Relaxed structures: Cmc21 Ag2GeS3(100) on P-3m1 PtS2(0001)

1 cell of Ag2GeS3(100) on 4 of PtS2(0001), with [001] along [1-100]; the film is strained by +1.7% and −4.2% in the plane and +1.4% along its normal. The learned potential PET-MAD placed the film on the substrate, for up to three pairs of terminations. DFT then relaxed up to 6 Å on each side of the interface, with the rest of the substrate held and the rest of the film rigid, and the same atoms of each slab alone.

The interface (16 Ag, 8 Ge, 20 Pt and 64 S atoms), relaxed in r2SCAN+rVV10:
108
Lattice="0 6.1594 0 -7.1123 0 0 0 0 60.48" pbc="T T F"
S -5.338 1.02 6.563
S -1.782 1.02 6.563
S -3.56 4.1 6.563
S -0.004 4.1 6.563
Pt -5.338 3.072 7.8
Pt -1.782 3.072 7.8
Pt -3.56 6.152 7.8
Pt -0.004 6.152 7.8
S -3.56 2.048 9.013
S -0.004 2.048 9.013
S -5.338 5.128 9.013
S -1.782 5.128 9.013
S -5.334 1.027 11.647
S -1.778 1.027 11.647
S -3.556 4.106 11.647
S 0 4.106 11.647
Pt -3.556 0 12.872
Pt 0 0 12.872
Pt -5.334 3.08 12.872
Pt -1.778 3.08 12.872
S -3.556 2.053 14.097
S 0 2.053 14.097
S -5.334 5.133 14.097
S -1.778 5.133 14.097
S -5.334 1.027 16.74
S -1.778 1.027 16.74
S -3.556 4.106 16.74
S 0 4.106 16.74
Pt -3.556 0 17.965
Pt 0 0 17.965
Pt -5.334 3.08 17.965
Pt -1.778 3.08 17.965
S -3.556 2.053 19.19
S 0 2.053 19.19
S -5.334 5.133 19.19
S -1.778 5.133 19.19
S -5.334 1.027 21.834
S -1.778 1.027 21.834
S -3.556 4.106 21.834
S 0 4.106 21.834
Pt -3.556 0 23.059
Pt 0 0 23.059
Pt -5.334 3.08 23.059
Pt -1.778 3.08 23.059
S -3.556 2.053 24.284
S 0 2.053 24.284
S -5.334 5.133 24.284
S -1.778 5.133 24.284
S -5.333 1.012 26.947
S -1.779 1.019 26.947
S -7.11 4.101 26.949
S -3.56 4.09 26.944
Pt -5.333 3.07 28.164
Pt -1.781 3.069 28.163
Pt -3.559 6.148 28.16
Pt -7.109 6.151 28.167
S -3.558 2.029 29.398
S -0.011 2.058 29.394
S -5.331 5.115 29.402
S -1.77 5.134 29.395
S -6.389 0.698 32.27
S -2.894 3.772 32.266
Ag -1.236 5.493 32.325
Ag -0.933 2.414 32.393
S -3.527 0.883 34.185
S -5.768 3.961 34.187
Ge -5.645 0.09 34.256
Ge -3.65 3.173 34.253
Ag -1.978 0.097 36.061
S -6.697 0.704 36.054
Ag -0.208 3.176 36.064
S -2.601 3.784 36.054
Ag -5.627 0.004 38.274
S -3.212 0.623 38.255
Ag -3.682 3.11 38.283
S -6.091 3.696 38.265
Ge -2.236 0.122 40.128
S -0.09 0.887 40.128
Ge -7.082 3.178 40.129
S -2.112 3.978 40.126
S -3.219 0.633 41.995
Ag -3.676 3.123 41.974
S -6.09 3.688 41.994
Ag -5.624 6.154 41.974
Ag -2.071 0.004 44.209
S -6.769 0.623 44.19
Ag -0.126 3.11 44.218
S -2.535 3.696 44.2
Ge -5.792 0.122 46.063
S -3.646 0.887 46.063
Ge -3.526 3.178 46.064
S -5.668 3.978 46.061
S -6.775 0.633 47.93
Ag -0.12 3.123 47.909
S -2.534 3.688 47.929
Ag -2.068 6.154 47.909
Ag -5.456 0.107 50.104
S -3.091 0.752 50.132
Ag -3.849 3.155 50.117
S -6.197 3.848 50.134
S -0.019 0.956 51.937
S -2.172 4.03 51.943
Ge -2.147 0.163 52.013
Ge -0.037 3.249 52.009
Ag -4.109 2.871 53.308
Ag -5.197 5.975 53.31
S -3.018 0.735 53.916
S -6.269 3.822 53.908

The strained slab of Cmc21 Ag2GeS3(100) alone (16 Ag, 8 Ge and 24 S atoms), relaxed in r2SCAN+rVV10:
48
Lattice="0 6.1594 0 -7.1123 0 0 0 0 35.84" pbc="T T F"
S -6.6 0.692 7.094
S -2.691 3.781 7.105
Ag -0.525 2.844 7.755
Ag -1.668 5.947 7.759
Ge -5.711 0.152 8.997
Ge -3.587 3.235 9.001
S -3.584 0.937 9.072
S -5.715 4.013 9.067
Ag -1.934 0.095 10.917
S -6.675 0.734 10.872
Ag -0.249 3.18 10.914
S -2.625 3.81 10.879
Ag -5.631 0 13.1
S -3.216 0.618 13.082
Ag -3.685 3.105 13.109
S -6.094 3.692 13.092
Ge -2.239 0.117 14.955
S -0.093 0.883 14.955
Ge -7.086 3.174 14.955
S -2.115 3.974 14.952
S -3.222 0.629 16.821
Ag -3.679 3.119 16.8
S -6.094 3.683 16.821
Ag -5.627 6.15 16.801
Ag -2.075 0 19.036
S -6.772 0.618 19.017
Ag -0.129 3.105 19.045
S -2.538 3.692 19.027
Ge -5.795 0.117 20.89
S -3.649 0.883 20.89
Ge -3.53 3.174 20.89
S -5.672 3.974 20.888
Ag -0.123 3.119 22.736
Ag -2.071 6.15 22.736
S -6.778 0.629 22.757
S -2.538 3.683 22.756
Ag -5.459 0.102 24.93
Ag -3.852 3.151 24.943
S -3.094 0.747 24.958
S -6.2 3.844 24.961
Ge -2.15 0.158 26.839
S -0.022 0.952 26.764
Ge -0.04 3.245 26.836
S -2.175 4.026 26.77
Ag -4.112 2.867 28.135
Ag -5.2 5.97 28.137
S -3.022 0.73 28.743
S -6.272 3.817 28.735
